Relaxed point defects in SnCu2SeS2 (Cc)

Each is one defect in a periodic cell, named by the atoms that it adds and removes. Nearby atoms may have rearranged, and its site needn't be the most stable one. Unless it was free, the lattice is the bulk crystal's, which may come from another functional.

One S vacancy (Cu16S15Se8Sn8, charge -2), loosely relaxed in r2SCAN+rVV10:
47
Lattice="-5.6039 -5.8209 6.363 5.6039 -5.8209 -6.363 7.8335 -5.8209 6.3356" pbc="T T T"
Sn 4.657 -6.897 -3.815
S 1.266 -8.626 -0.961
Se 4.583 -6.93 -0.976
S 11.1 -10.676 -0.886
S 7.871 -8.63 -0.885
S 1.092 -4.794 -0.909
S 4.312 -10.722 -0.647
Se 1.079 -1.073 -0.601
Sn 6.706 -10.642 -0.176
Sn 3.413 -4.807 -0.091
Cu 9.965 -8.922 -0.02
Cu 6.842 -6.782 -0.034
Cu 3.342 -8.745 0.061
S 9.919 -12.71 2.196
S 9.99 -8.918 2.277
S 3.417 -8.666 2.327
S 6.591 -6.768 2.26
S 0.11 -3.424 2.337
Se 3.431 -4.907 2.449
S 3.125 -12.612 2.469
Se 6.736 -10.542 2.458
Se 0.247 -9.808 2.507
Sn 1.447 -7.024 2.556
Sn 5.484 -12.77 3.022
Cu 8.826 -14.435 3.118
Cu 9.138 -10.846 3.142
Cu 5.493 -8.503 3.186
Cu 5.752 -4.886 3.194
Cu 2.182 -2.922 3.168
Cu 2.519 -10.552 3.251
Cu -1.644 -8.91 3.524
Cu -1.209 -4.618 3.569
Se 2.247 -6.94 5.347
S 2.109 -10.665 5.518
S 5.678 -8.584 5.46
S -1.11 -8.533 5.625
Se 5.702 -12.788 5.692
Cu 8.105 -12.583 5.956
Sn 4.425 -10.516 6.198
Cu 1.081 -8.8 6.341
Cu 4.564 -6.771 6.281
Sn 7.753 -16.22 6.373
Cu 7.714 -8.964 6.425
Cu -2.218 -6.787 6.574
S 1.124 -8.878 8.632
Se 4.506 -10.59 8.816
Sn 3.23 -12.774 9.468

One Se vacancy (Cu16S16Se7Sn8, charge -2), loosely relaxed in r2SCAN+rVV10:
47
Lattice="-5.6039 -5.8209 6.363 5.6039 -5.8209 -6.363 7.8335 -5.8209 6.3356" pbc="T T T"
Sn 4.734 -6.615 -3.556
Cu 7.67 -8.648 -3.186
S 1.164 -8.613 -1.004
S 4.285 -10.735 -0.866
S 11.17 -10.636 -0.91
S 7.875 -8.608 -0.895
S 0.941 -4.837 -0.878
Se 4.503 -7.008 -0.78
Sn 6.608 -10.545 -0.221
Sn 3.27 -4.814 -0.228
Cu 9.968 -8.965 0.016
Cu 3.187 -8.92 -0.039
Cu 0.17 -6.836 -0.029
Cu 6.812 -6.804 -0.006
Sn -0.179 -10.108 0.501
S 3.166 -12.672 2.296
S 10.055 -12.642 2.256
S 3.36 -8.931 2.253
S 10.044 -8.893 2.32
S -0.181 -6.803 2.256
S 6.558 -6.831 2.28
S -0.025 -3.117 2.331
Se 6.76 -10.57 2.405
Se 3.419 -4.735 2.398
Sn 5.508 -12.807 2.97
Sn 2.134 -6.953 2.974
Cu 8.903 -14.385 3.082
Cu 9.14 -10.815 3.194
Cu 5.462 -8.625 3.174
Cu -1.054 -4.907 3.234
Cu 5.793 -4.893 3.191
Cu 2.694 -10.748 3.326
Cu -1.437 -8.327 3.292
S 5.637 -8.567 5.449
S 2.03 -10.701 5.465
S -1.099 -8.639 5.47
Se 5.611 -12.808 5.593
Se 2.315 -6.932 5.594
Se -4.564 -6.758 5.744
Sn 4.391 -10.528 6.133
Cu 1.016 -8.853 6.332
Cu -2.195 -6.828 6.349
Cu 7.738 -8.829 6.38
Cu 4.722 -6.693 6.36
S 1.17 -8.891 8.607
Se 4.477 -10.553 8.742
Sn 3.233 -12.736 9.519

One Sn vacancy (Cu16S16Se8Sn7, charge -4), loosely relaxed in r2SCAN+rVV10:
47
Lattice="-5.6039 -5.8209 6.363 5.6039 -5.8209 -6.363 7.8335 -5.8209 6.3356" pbc="T T T"
Sn 4.373 -6.955 -3.425
Cu 7.769 -8.549 -3.123
S 4.366 -10.663 -0.915
S 10.947 -10.67 -0.871
S 1.169 -8.572 -0.891
S 7.869 -8.489 -0.838
Se 4.513 -6.962 -0.785
S 0.916 -4.816 -0.844
Sn 6.723 -10.551 -0.211
Sn 3.249 -4.724 -0.225
Cu 3.263 -8.891 0.017
Cu 10.04 -8.729 -0.039
Cu 6.876 -6.625 0.039
S 3.292 -12.611 2.303
S 9.862 -12.611 2.298
S 3.477 -8.893 2.298
S 10.095 -8.852 2.295
S -0.148 -6.805 2.276
S 6.604 -6.816 2.323
S 0.077 -3.08 2.336
Se 0.121 -10.557 2.425
Se 6.715 -10.525 2.412
Se 3.376 -4.729 2.415
Sn 2.156 -7.005 3.013
Cu -1.11 -4.897 3.125
Sn 5.565 -12.78 3.215
Cu 9.068 -10.685 3.207
Cu -1.218 -8.625 3.177
Cu 5.768 -4.894 3.235
Cu 2.488 -10.695 3.296
Cu 5.541 -8.536 3.394
S 2.191 -10.673 5.49
S -1.112 -8.572 5.483
S 5.542 -8.773 5.599
Se 2.264 -7.066 5.616
Se -4.457 -6.913 5.636
Se 5.509 -12.475 5.678
Sn 7.685 -16.319 6.132
Cu 7.842 -12.604 6.269
Cu 1.001 -9.035 6.351
Cu 7.623 -8.836 6.36
Cu 4.672 -6.875 6.375
Cu -2.096 -6.721 6.373
Se 4.527 -10.535 8.478
S 1.144 -8.884 8.657
Sn 3.378 -12.582 9.31
Cu 3.307 -8.721 9.504

One Sn vacancy (Cu16S16Se8Sn7, charge -3, atomic moments summing to 0.9 μB), loosely relaxed in r2SCAN+rVV10:
47
Lattice="-5.6039 -5.8209 6.363 5.6039 -5.8209 -6.363 7.8335 -5.8209 6.3356" pbc="T T T"
Sn 4.395 -6.961 -3.389
Cu 7.744 -8.559 -3.14
S 4.361 -10.659 -0.913
S 10.978 -10.655 -0.868
S 1.161 -8.577 -0.888
S 7.869 -8.497 -0.851
Se 4.503 -6.966 -0.753
S 0.931 -4.828 -0.845
Sn 6.713 -10.544 -0.212
Sn 3.256 -4.711 -0.205
Cu 3.245 -8.905 0.033
Cu 10.035 -8.727 -0.043
Cu 6.871 -6.629 0.032
S 3.282 -12.627 2.299
S 9.902 -12.608 2.293
S 3.443 -8.922 2.325
S 10.096 -8.853 2.291
S -0.145 -6.808 2.281
S 6.606 -6.808 2.326
S 0.061 -3.082 2.305
Se 0.086 -10.55 2.438
Se 6.733 -10.534 2.408
Se 3.38 -4.728 2.428
Sn 2.154 -6.994 3.021
Cu 8.914 -14.523 3.14
Cu -1.094 -4.893 3.132
Sn 5.555 -12.775 3.222
Cu 9.075 -10.688 3.204
Cu -1.233 -8.605 3.196
Cu 5.763 -4.887 3.228
Cu 2.441 -10.738 3.292
Cu 5.528 -8.547 3.347
S 2.203 -10.68 5.504
S -1.095 -8.568 5.498
S 5.546 -8.747 5.563
Se 2.269 -7.046 5.627
Se -4.446 -6.913 5.608
Se 5.509 -12.471 5.68
Sn 7.704 -16.331 6.142
Cu 7.84 -12.605 6.274
Cu 7.617 -8.841 6.327
Cu 1.01 -9.054 6.356
Cu 4.685 -6.867 6.364
Cu -2.097 -6.719 6.373
Se 4.537 -10.512 8.49
S 1.147 -8.874 8.663
Sn 3.39 -12.576 9.281

One interstitial S atom (Cu16S17Se8Sn8, charge -2), loosely relaxed in r2SCAN+rVV10:
49
Lattice="-5.6039 -5.8209 6.363 5.6039 -5.8209 -6.363 7.8335 -5.8209 6.3356" pbc="T T T"
Sn 4.472 -7 -3.235
Cu 7.768 -8.57 -3.06
Sn 3.428 -4.686 -1.242
S 4.198 -10.658 -0.895
S 11.217 -10.648 -0.868
S 7.882 -8.646 -0.789
S 1.153 -8.502 -0.825
Se 4.712 -7.074 -0.668
Se 1.144 -1.199 -0.732
Sn 6.508 -10.532 -0.185
Cu 9.92 -9.098 0.083
Cu 3.222 -8.833 0.072
Cu 6.995 -6.771 0.097
S 1.938 -4.856 0.651
S 3.138 -12.569 2.337
S 9.983 -12.598 2.308
S 10.167 -8.875 2.323
S 3.341 -8.795 2.341
S -0.167 -6.775 2.301
S 6.59 -6.813 2.338
S 0.074 -3.067 2.275
Se 6.749 -10.537 2.426
Se 0.035 -10.503 2.492
Se 3.651 -4.571 2.677
Sn 2.235 -6.673 2.882
Sn 5.466 -12.765 2.984
Cu 8.909 -14.344 3.237
Cu 2.364 -10.64 3.24
Cu 5.452 -8.609 3.162
Cu -0.982 -4.868 3.21
Cu 5.95 -4.865 3.227
Cu -1.175 -8.443 3.323
Cu 9.213 -10.691 3.379
S 8.16 -10.712 5.419
S 5.412 -8.412 5.445
S 2.076 -10.659 5.526
Se 5.361 -12.88 5.605
S -0.907 -8.448 5.613
Se 2.259 -6.835 5.586
Sn 4.393 -10.479 6.146
Sn 7.902 -16.349 6.251
Cu 7.625 -12.726 6.342
Cu 7.435 -8.755 6.329
Cu 1.158 -8.82 6.439
Cu -2.147 -6.765 6.439
Cu 4.548 -6.56 6.417
S 1.245 -8.823 8.701
Se 4.51 -10.49 8.78
Sn 3.305 -12.755 9.34

One interstitial S atom (Cu16S17Se8Sn8, charge -1, atomic moments summing to 0.8 μB), loosely relaxed in r2SCAN+rVV10:
49
Lattice="-5.6039 -5.8209 6.363 5.6039 -5.8209 -6.363 7.8335 -5.8209 6.3356" pbc="T T T"
Sn 4.499 -7.03 -3.331
Cu 7.788 -8.552 -3.08
Sn 3.383 -4.641 -1.181
S 4.232 -10.633 -0.885
S 11.166 -10.627 -0.862
S 7.836 -8.615 -0.807
S 1.154 -8.509 -0.833
Se 4.652 -6.977 -0.754
Se 1.146 -1.165 -0.727
Sn 6.536 -10.537 -0.168
Cu 3.245 -8.792 0.032
Cu 9.873 -9.059 0.091
Cu 6.935 -6.738 0.067
S 1.959 -4.881 0.708
S 3.182 -12.563 2.338
S 9.989 -12.604 2.324
S 10.139 -8.883 2.332
S 3.372 -8.801 2.312
S -0.155 -6.8 2.317
S 6.591 -6.809 2.32
S 0.098 -3.108 2.259
Se 6.765 -10.532 2.447
Se 0.071 -10.528 2.48
Se 3.629 -4.6 2.694
Sn 2.243 -6.725 2.931
Sn 5.502 -12.769 3.013
Cu 8.905 -14.368 3.229
Cu 2.399 -10.631 3.236
Cu 5.465 -8.595 3.182
Cu -0.976 -4.892 3.216
Cu 5.935 -4.879 3.235
Cu -1.178 -8.517 3.289
Cu 9.205 -10.724 3.405
S 8.174 -10.718 5.424
S 2.081 -10.643 5.516
S 5.425 -8.412 5.463
Se 5.37 -12.87 5.619
S -0.93 -8.437 5.585
Se 2.251 -6.857 5.615
Sn 7.861 -16.331 6.228
Sn 4.398 -10.48 6.157
Cu 7.464 -8.746 6.314
Cu 7.64 -12.734 6.359
Cu 1.119 -8.836 6.441
Cu -2.149 -6.739 6.43
Cu 4.544 -6.564 6.428
S 1.236 -8.845 8.702
Se 4.523 -10.505 8.784
Sn 3.295 -12.741 9.351

One interstitial Se atom (Cu16S16Se9Sn8, charge -2), loosely relaxed in r2SCAN+rVV10:
49
Lattice="-5.6039 -5.8209 6.363 5.6039 -5.8209 -6.363 7.8335 -5.8209 6.3356" pbc="T T T"
Sn 4.467 -6.935 -3.38
Cu 7.379 -8.806 -3.01
S 11.058 -10.673 -0.892
S 1.28 -8.634 -0.866
S 1.136 -4.773 -0.876
S 4.481 -10.596 -0.847
S 7.921 -8.561 -0.845
Se 4.521 -6.894 -0.739
Sn 6.788 -10.554 -0.077
Cu 0.412 -6.728 -0.064
Cu 10.046 -8.847 -0.039
Cu 6.864 -6.765 0.045
Sn 3.41 -4.533 -0.016
Cu 3.319 -8.874 0.08
S 0.027 -6.803 2.195
S 1.98 -12.565 2.329
S 9.965 -12.623 2.315
S 10.005 -8.804 2.252
S 6.364 -6.743 2.283
S -0.251 -3.296 2.294
Se -0.237 -10.355 2.356
S 3.471 -9.026 2.353
Se 6.912 -10.539 2.455
Se 3.268 -4.867 2.637
Cu -1.425 -8.267 3.041
Sn 5.18 -12.566 3.133
Cu 8.824 -14.346 3.217
Cu 9.224 -10.709 3.21
Cu 5.559 -8.669 3.204
Sn 2.219 -7.133 3.181
Cu 5.65 -4.77 3.19
Cu -1.073 -5.191 3.278
Cu 2.918 -10.899 3.466
S -0.601 -8.913 5.085
Cu -1.647 -6.922 5.312
S 5.672 -8.604 5.481
Se -4.474 -6.927 5.475
S 2.267 -10.714 5.629
Se 5.886 -12.791 5.811
Se 2.366 -7.017 5.765
Sn 7.771 -16.355 6.159
Sn 4.6 -10.623 6.298
Cu 7.763 -8.892 6.36
Cu 4.714 -6.763 6.412
Cu 1.159 -8.967 6.6
Se -2.085 -7.789 7.474
S 1.102 -8.726 8.831
Se 4.448 -10.545 8.885
Sn 3.063 -12.723 9.256

One interstitial Se atom (Cu16S16Se9Sn8, charge -3, atomic moments summing to 0.8 μB), loosely relaxed in r2SCAN+rVV10:
49
Lattice="-5.6039 -5.8209 6.363 5.6039 -5.8209 -6.363 7.8335 -5.8209 6.3356" pbc="T T T"
Sn 4.504 -6.976 -3.409
Cu 7.304 -8.757 -2.952
S 11.092 -10.679 -0.88
S 4.468 -10.602 -0.888
S 1.284 -8.637 -0.874
S 1.131 -4.784 -0.94
Se 1.137 -1.124 -0.88
S 7.92 -8.54 -0.799
Se 4.557 -6.948 -0.82
Sn 6.774 -10.55 -0.103
Cu 0.407 -6.72 -0.118
Cu 10.049 -8.87 -0.037
Sn 3.426 -4.58 0.047
Cu 3.33 -8.864 0.068
Cu 6.847 -6.754 0.062
S 0.062 -6.796 2.151
S -0.242 -3.336 2.24
S 9.99 -12.64 2.299
S 1.978 -12.549 2.332
S 3.454 -9.005 2.347
S 10.028 -8.792 2.252
S 6.348 -6.723 2.296
Se 6.929 -10.514 2.435
Se -0.253 -10.341 2.374
Se 3.224 -4.83 2.835
Cu -1.411 -8.209 3.035
Sn 5.168 -12.535 3.133
Cu 8.834 -14.352 3.208
Cu 9.264 -10.714 3.166
Cu 5.548 -8.663 3.192
Sn 2.226 -7.1 3.21
Cu -1.096 -5.223 3.239
Cu 5.636 -4.757 3.188
Cu 2.909 -10.878 3.471
S -0.584 -8.912 5.05
Cu -1.617 -6.94 5.34
S 5.665 -8.606 5.472
S 2.251 -10.705 5.64
Se 5.868 -12.803 5.819
Se 2.352 -7.038 5.81
Sn 7.802 -16.368 6.189
Sn 4.591 -10.627 6.286
Cu 7.776 -8.919 6.31
Cu 4.711 -6.76 6.395
Cu 1.107 -8.973 6.625
Se -2.054 -7.786 7.521
Se 4.429 -10.559 8.872
S 1.099 -8.714 8.858
Sn 3.048 -12.738 9.264

One interstitial Cu atom (Cu17S16Se8Sn8, charge +1), loosely relaxed in r2SCAN+rVV10:
49
Lattice="-5.6039 -5.8209 6.363 5.6039 -5.8209 -6.363 7.8335 -5.8209 6.3356" pbc="T T T"
Sn 4.396 -6.966 -3.376
Cu 7.716 -8.62 -3.189
S 4.303 -10.654 -0.874
S 7.959 -8.659 -0.924
S 1.164 -8.564 -0.852
S 0.967 -4.853 -0.867
S 11.063 -10.672 -0.832
Se 4.482 -6.974 -0.757
Se 1.148 -1.128 -0.713
Cu 6.838 -6.868 -0.347
Sn 6.613 -10.512 -0.162
Sn 3.287 -4.691 -0.193
Cu 10.013 -8.874 0.046
Cu 0.155 -6.748 0.045
Cu 3.221 -8.906 0.065
S 3.151 -12.63 2.297
S 9.908 -12.623 2.295
S 3.391 -8.887 2.33
S 10.123 -8.919 2.311
S 6.582 -6.865 2.329
S -0.181 -6.793 2.308
S 0.035 -3.1 2.312
Se 6.753 -10.515 2.443
Se 3.409 -4.716 2.418
Se -0.016 -10.52 2.46
Sn 5.461 -12.705 2.998
Sn 2.139 -6.929 2.997
Cu 2.306 -10.708 3.075
Cu 8.862 -14.4 3.22
Cu 9.095 -10.726 3.202
Cu -1.247 -8.559 3.226
Cu 5.438 -8.635 3.249
Cu -0.998 -4.896 3.223
Cu 5.701 -4.874 3.31
S 2.107 -10.61 5.424
S 5.654 -8.564 5.498
S -1.109 -8.525 5.492
Se 5.64 -12.769 5.617
Se 2.326 -6.869 5.611
Sn 7.777 -16.34 6.185
Sn 4.434 -10.516 6.194
Cu 0.98 -8.685 6.294
Cu 7.733 -8.902 6.373
Cu 4.672 -6.764 6.415
Cu -2.129 -6.717 6.399
Cu 1.14 -10.796 7.481
S 1.159 -8.831 8.703
Se 4.485 -10.523 8.8
Sn 3.315 -12.787 9.39

One interstitial Sn atom (Cu16S16Se8Sn9, charge +2), loosely relaxed in r2SCAN+rVV10:
49
Lattice="-5.6039 -5.8209 6.363 5.6039 -5.8209 -6.363 7.8335 -5.8209 6.3356" pbc="T T T"
Sn 4.419 -6.964 -3.378
Cu 7.699 -8.603 -3.116
S 4.305 -10.667 -0.913
S 7.855 -8.62 -0.865
S 0.813 -4.853 -0.879
Se 4.488 -6.958 -0.765
S 10.947 -10.696 -0.707
S 1.195 -8.556 -0.72
Se 1.111 -1.105 -0.701
Sn 6.597 -10.563 -0.178
Sn 3.111 -4.752 -0.242
Cu 3.296 -8.901 0.034
Cu 0.071 -6.761 0.049
Cu 6.867 -6.793 0.011
Cu 9.908 -8.847 0.063
S 3.206 -12.74 2.236
S 3.467 -8.905 2.287
S 10.118 -8.908 2.31
S -0.166 -6.771 2.298
S 0.051 -3.088 2.314
S 9.921 -12.597 2.353
Se 0.045 -10.558 2.422
Se 6.777 -10.552 2.42
S 6.606 -6.872 2.359
Se 3.303 -4.735 2.446
Cu 2.424 -10.767 2.93
Sn 2.149 -7.001 2.984
Sn 5.463 -12.679 3.079
Cu -1.183 -8.588 3.131
Cu 9.109 -10.693 3.232
Cu 5.506 -8.659 3.227
Cu -0.976 -4.887 3.198
Cu 9.036 -14.351 3.377
Cu 5.645 -5.097 3.468
Cu 0.904 -8.866 5.05
S 2.223 -10.786 5.233
S -1.313 -8.522 5.37
S 5.647 -8.537 5.479
Se 2.266 -6.982 5.631
Se 5.569 -12.753 5.679
Sn 7.708 -16.318 6.161
Sn 4.46 -10.477 6.22
Cu 7.699 -8.859 6.398
Cu -2.159 -6.685 6.361
Cu 4.619 -6.83 6.483
Sn 0.437 -10.157 7.292
Se 4.505 -10.482 8.818
S 1.242 -8.853 9.284
Sn 3.357 -12.76 9.399

S in place of one Cu atom (Cu15S17Se8Sn8, charge +1), loosely relaxed in r2SCAN+rVV10:
48
Lattice="-5.6039 -5.8209 6.363 5.6039 -5.8209 -6.363 7.8335 -5.8209 6.3356" pbc="T T T"
Sn 4.382 -7.013 -3.58
Cu 7.97 -8.573 -3.02
S 1.137 -8.524 -0.962
S 11.092 -10.651 -0.927
Se 4.513 -6.909 -0.868
S 1.008 -4.778 -0.923
Se 1.099 -1.225 -0.825
S 4.224 -10.759 -0.729
S 7.965 -8.571 -0.749
Sn 6.582 -10.499 -0.158
Sn 3.29 -4.74 -0.237
Cu 3.213 -8.818 -0.106
Cu 6.83 -6.733 -0.058
Cu 10.063 -8.879 0.013
Cu 0.176 -6.676 -0.049
S -0.656 -2.95 1.159
S 9.856 -12.575 2.221
S 3.349 -8.886 2.188
S -0.129 -6.845 2.218
S 6.608 -6.776 2.211
S 3.223 -12.626 2.328
S 10.168 -8.894 2.274
Se 0.058 -10.585 2.355
Se 6.78 -10.504 2.437
Se 3.466 -4.713 2.395
Sn 5.56 -12.749 2.971
Cu 5.444 -8.531 2.996
Sn 2.177 -6.918 2.973
Cu 8.845 -14.399 3.089
S 0.238 -3.283 3.103
Cu 2.384 -10.68 3.163
Cu 9.167 -10.689 3.193
Cu -1.195 -8.607 3.164
Cu 5.788 -4.905 3.167
Cu -1.05 -5.212 3.413
S 5.467 -8.435 5.239
S 2.098 -10.66 5.434
S -1.089 -8.581 5.454
Se 5.641 -12.7 5.576
Se 2.215 -6.906 5.592
Sn 7.846 -16.387 6.073
Sn 4.438 -10.41 6.087
Cu 0.984 -8.906 6.321
Cu 4.542 -6.687 6.315
Cu -2.249 -6.865 6.417
S 1.161 -8.914 8.606
Se 4.571 -10.514 8.715
Sn 3.333 -12.722 9.302

Se in place of one Cu atom (Cu15S16Se9Sn8, charge +1), loosely relaxed in r2SCAN+rVV10:
48
Lattice="-5.6039 -5.8209 6.363 5.6039 -5.8209 -6.363 7.8335 -5.8209 6.3356" pbc="T T T"
Sn 4.379 -6.936 -3.358
Cu 7.689 -8.56 -3.156
S 1.324 -8.68 -0.984
S 1.067 -4.733 -1.016
S 4.383 -10.717 -0.879
S 11.013 -10.635 -0.896
S 7.834 -8.558 -0.893
Se 4.519 -6.959 -0.748
Sn 6.705 -10.57 -0.198
Sn 3.35 -4.7 -0.14
Cu 3.342 -8.978 0.023
Cu 9.913 -8.847 -0.05
Cu 6.855 -6.733 0.019
Se 0.591 -6.745 0.552
S 9.916 -12.625 2.236
S 10.049 -8.889 2.238
S 3.131 -12.609 2.264
S 3.417 -8.929 2.289
S 6.527 -6.781 2.282
S 0.026 -3.052 2.269
Se 0.019 -10.519 2.44
Se 6.701 -10.533 2.41
Se 3.385 -4.651 2.46
S -0.297 -6.844 2.79
Sn 2.19 -6.942 2.939
Sn 5.431 -12.757 2.972
Cu 8.796 -14.398 3.11
Cu 9.044 -10.717 3.06
Cu 2.371 -10.706 3.212
Cu 5.473 -8.562 3.206
Cu 5.725 -4.88 3.208
Cu -1.02 -4.789 3.231
Cu -1.392 -8.74 3.294
Se 5.522 -12.739 5.536
S 2.044 -10.65 5.468
S -1.066 -8.568 5.526
S 5.66 -8.582 5.466
Se 2.332 -6.969 5.596
Se -4.444 -6.894 5.613
Sn 4.362 -10.509 6.123
Sn 7.709 -16.33 6.174
Cu 7.774 -8.882 6.315
Cu 4.646 -6.753 6.333
Cu 1.028 -8.852 6.387
Cu -2.103 -6.759 6.377
Se 4.479 -10.51 8.747
S 1.106 -8.872 8.658
Sn 3.236 -12.736 9.328

Cu in place of one S atom (Cu17S15Se8Sn8, charge +1), loosely relaxed in r2SCAN+rVV10:
48
Lattice="-5.6039 -5.8209 6.363 5.6039 -5.8209 -6.363 7.8335 -5.8209 6.3356" pbc="T T T"
Sn 4.347 -6.934 -3.359
Cu 7.844 -8.601 -3.175
S 11.052 -10.699 -0.9
S 1.242 -8.63 -0.899
S 7.918 -8.571 -0.889
S 1.039 -4.811 -0.873
S 4.394 -10.667 -0.755
Se 4.546 -6.934 -0.767
Cu 0.277 -6.773 -0.153
Sn 6.752 -10.561 -0.143
Sn 3.351 -4.701 -0.106
Cu 9.974 -8.927 -0.013
Cu 6.886 -6.773 0.028
Cu 3.305 -8.846 0.086
Cu -1.051 -6.636 1.967
S 9.86 -12.631 2.235
S 10.204 -8.866 2.279
S 3.226 -8.716 2.34
S 6.534 -6.824 2.285
S 0.123 -2.994 2.304
S 3.333 -12.622 2.358
Se 0.133 -10.595 2.448
Se 6.74 -10.45 2.482
Se 3.281 -4.864 2.451
Sn 1.499 -6.938 2.728
Sn 5.663 -12.797 3.029
Cu 8.876 -14.457 3.158
Cu 2.531 -10.678 3.229
Cu 9.114 -10.692 3.161
Cu 5.324 -8.491 3.213
Cu 5.686 -4.933 3.185
Cu -1.268 -8.813 3.333
Cu -0.986 -4.549 3.435
Se 2.241 -6.93 5.418
S 2.127 -10.693 5.499
S -0.995 -8.566 5.533
S 5.666 -8.557 5.476
Se -4.38 -6.942 5.675
Se 5.746 -12.793 5.752
Sn 4.442 -10.517 6.141
Sn 7.758 -16.355 6.177
Cu 4.565 -6.774 6.324
Cu 7.746 -8.876 6.363
Cu 1.132 -8.843 6.378
Cu -2.039 -6.776 6.45
S 1.193 -8.991 8.652
Se 4.666 -10.682 8.782
Sn 3.228 -12.819 9.405

Cu in place of one S atom (Cu17S15Se8Sn8, charge -1), loosely relaxed in r2SCAN+rVV10:
48
Lattice="-5.6039 -5.8209 6.363 5.6039 -5.8209 -6.363 7.8335 -5.8209 6.3356" pbc="T T T"
Sn 4.974 -7.745 -3.78
Cu 7.632 -8.665 -3.118
Se 4.597 -7.081 -0.977
S 11.049 -10.621 -0.889
S 7.851 -8.553 -0.86
S 4.318 -10.663 -0.823
S 1.148 -8.558 -0.845
S 0.961 -4.77 -0.753
Sn 3.437 -4.838 -0.416
Sn 6.641 -10.517 -0.124
Cu 9.948 -8.854 0.044
Cu 3.264 -8.817 0.029
Cu 6.779 -6.723 0.009
Cu 0.15 -6.739 0.085
Cu 0.718 -4.264 1.631
S 3.401 -8.929 2.308
S 10.099 -8.885 2.335
S 6.395 -6.745 2.261
Se 3.287 -4.721 2.323
S 3.073 -12.65 2.361
S 10.19 -12.719 2.358
S -0.165 -6.76 2.373
Se -0.075 -10.569 2.534
Se 6.829 -10.584 2.485
Sn 5.441 -12.76 3.019
Sn 2.158 -6.998 3.055
Cu 8.87 -14.318 3.181
Cu 9.3 -10.824 3.177
Cu 2.256 -10.678 3.187
Cu -1.27 -8.58 3.247
Cu 5.498 -8.621 3.152
Cu 5.682 -4.828 3.189
Cu -0.936 -4.729 3.273
S 5.556 -8.503 5.444
S 2.087 -10.639 5.511
S -1.083 -8.519 5.523
Se 5.613 -12.723 5.646
Se -4.467 -6.813 5.628
Se 2.304 -6.914 5.675
Sn 4.393 -10.482 6.241
Cu 7.633 -8.707 6.154
Sn 7.716 -16.254 6.352
Cu 0.984 -8.869 6.425
Cu -2.132 -6.746 6.454
Cu 4.627 -6.669 6.469
S 1.155 -8.849 8.705
Se 4.593 -10.47 8.846
Sn 3.181 -12.708 9.29

Cu in place of one Se atom (Cu17S16Se7Sn8, charge -1), loosely relaxed in r2SCAN+rVV10:
48
Lattice="-5.6039 -5.8209 6.363 5.6039 -5.8209 -6.363 7.8335 -5.8209 6.3356" pbc="T T T"
Sn 4.638 -6.739 -3.334
Cu 7.688 -8.642 -3.185
S 1.171 -8.528 -1.023
S 4.282 -10.737 -0.887
S 11.181 -10.638 -0.897
S 7.884 -8.602 -0.902
S 0.953 -4.813 -0.896
Se 4.452 -7.075 -0.645
Sn 6.61 -10.539 -0.231
Sn 3.27 -4.821 -0.198
Cu 3.135 -8.987 0.018
Cu 9.973 -8.959 0.007
Cu 0.143 -6.776 -0.02
Cu 6.799 -6.8 -0.023
Sn -0.077 -10.174 0.279
S 3.192 -12.692 2.254
S 10.059 -12.616 2.263
S 3.366 -8.943 2.282
S 10.069 -8.877 2.306
S 6.56 -6.828 2.268
S -0.164 -6.732 2.258
S -0.008 -3.075 2.315
Se 6.764 -10.555 2.393
Se 3.418 -4.742 2.419
Cu 0.131 -10.305 2.805
Sn 5.525 -12.796 2.966
Sn 2.14 -6.958 2.986
Cu 8.898 -14.37 3.054
Cu 2.572 -10.773 3.242
Cu 9.127 -10.778 3.172
Cu 5.475 -8.619 3.173
Cu -1.368 -8.348 3.24
Cu -1.069 -4.851 3.221
Cu 5.778 -4.906 3.189
S 1.973 -10.709 5.404
S -1.061 -8.678 5.415
S 5.628 -8.571 5.445
Se 5.598 -12.793 5.58
Se 2.318 -6.933 5.596
Se -4.54 -6.791 5.717
Sn 4.351 -10.526 6.094
Cu -2.157 -6.859 6.307
Cu 1.024 -8.865 6.359
Cu 7.725 -8.85 6.363
Cu 4.71 -6.7 6.357
S 1.171 -8.902 8.614
Se 4.471 -10.536 8.711
Sn 3.237 -12.729 9.471

Cu in place of one Se atom (Cu17S16Se7Sn8, charge -3), loosely relaxed in r2SCAN+rVV10:
48
Lattice="-5.6039 -5.8209 6.363 5.6039 -5.8209 -6.363 7.8335 -5.8209 6.3356" pbc="T T T"
Sn 4.552 -6.887 -3.508
Cu 7.757 -8.654 -3.139
S 1.144 -8.661 -0.951
S 4.359 -10.703 -0.871
S 11.122 -10.654 -0.854
S 7.901 -8.491 -0.859
S 0.995 -4.843 -0.887
Se 4.286 -7.137 -0.755
Sn 6.704 -10.506 -0.228
Cu 6.606 -6.696 -0.222
Sn 3.323 -4.776 -0.248
Cu 10.016 -8.852 0.029
Cu 0.226 -6.803 -0.007
Cu 3.126 -9.052 0.088
Cu -0.021 -3.057 0.083
Sn -0.189 -10.212 0.4
S 6.672 -6.736 2.128
S 9.942 -12.718 2.257
S 3.55 -8.893 2.315
S 10.101 -8.874 2.331
S -0.098 -6.842 2.27
S 3.244 -12.624 2.407
Se 6.806 -10.546 2.392
Se 3.456 -4.758 2.409
S 0.078 -3.214 2.354
Cu 0.17 -10.493 2.882
Sn 5.613 -12.823 3.039
Sn 2.207 -6.984 2.987
Cu 9.164 -10.795 3.167
Cu 5.678 -8.486 3.167
Cu -1.004 -4.988 3.234
Cu 5.829 -4.935 3.241
Cu -1.316 -8.431 3.287
Cu 2.746 -10.662 3.36
S 1.112 -10.593 4.879
S 5.783 -8.583 5.428
Se 5.712 -12.735 5.592
S -1.3 -8.427 5.568
Se 2.313 -6.974 5.596
Se -4.58 -6.735 5.734
Sn 4.12 -10.426 5.898
Cu 0.864 -8.838 6.294
Cu 4.704 -6.81 6.356
Cu -2.265 -6.609 6.506
S 1.176 -8.951 8.552
Se 4.592 -10.573 8.685
Sn 3.319 -12.649 9.464
Cu 3.283 -8.707 9.481
